Relaxed point defects in MgRh (Pm-3m)

Each is one defect in a periodic cell, named by the atoms that it adds and removes. Nearby atoms may have rearranged, and its site needn't be the most stable one. Unless it was free, the lattice is the bulk crystal's, which may come from another functional.

One interstitial He atom (HeMg32Rh32), relaxed in r2SCAN with the lattice free:
65
Lattice="6.1923 6.1923 6.2039 -6.1923 6.1924 -6.2039 -6.1924 6.1923 6.204" pbc="T T T"
Rh -4.648 4.677 -4.642
Rh -4.648 7.751 -4.376
Mg -3.104 3.103 -3.1
Mg -3.062 6.165 -3.068
Rh -4.648 7.751 -1.587
Rh -1.559 4.663 -1.545
Rh -1.537 7.751 -1.539
Rh -7.736 10.841 -1.545
Rh -1.561 10.839 -1.546
Mg -0.07 3.174 0.001
Mg -6.181 6.219 0.002
Mg -3.116 6.219 0.002
Mg -6.18 9.284 0.002
Mg -3.116 9.283 0.001
Mg -9.225 12.33 0.001
Mg -0.074 12.326 0.001
Rh -1.559 4.662 1.548
Rh -1.536 7.752 1.542
Rh -7.737 10.841 1.548
Rh -1.56 10.84 1.548
Rh -4.647 10.863 1.542
Rh -1.531 1.559 1.562
Rh 1.544 4.634 1.562
Rh -4.648 7.752 1.59
Rh 1.545 7.753 1.553
Mg -3.104 3.103 3.104
Mg -0.042 3.146 3.136
Mg 3.13 3.145 3.136
Mg -3.06 6.164 3.071
Mg 0.002 6.208 3.103
Mg 3.087 6.208 3.103
Mg -6.235 9.34 3.071
Mg -3.061 9.339 3.07
Mg 0.001 9.295 3.104
Mg -6.191 12.401 3.103
Mg -3.104 12.401 3.104
Mg -0.043 12.356 3.136
Rh -4.648 7.752 4.374
Rh -4.648 4.677 4.644
Rh -7.723 7.752 4.644
Rh -1.573 7.751 4.645
Rh -4.648 10.827 4.645
Rh 1.544 4.671 4.665
Rh 1.545 7.752 4.654
Rh 1.544 10.833 4.665
Rh -1.546 10.854 4.66
Rh -4.647 13.944 4.654
Rh -1.567 13.944 4.665
Mg -0.004 6.214 6.206
Mg 3.093 6.214 6.205
He -4.664 7.735 6.201
Mg -0.005 9.289 6.206
Mg 3.094 9.289 6.206
Mg -3.037 9.363 6.205
Mg -6.185 12.395 6.206
Mg -3.111 12.395 6.206
Mg -6.186 15.493 6.205
Mg -3.11 15.493 6.206
Rh 1.544 10.832 7.747
Rh -1.567 13.944 7.747
Rh -1.574 7.751 7.766
Rh 1.545 7.752 7.757
Rh -1.546 10.853 7.752
Mg 0.001 9.294 9.307
Mg -0.044 12.356 9.274
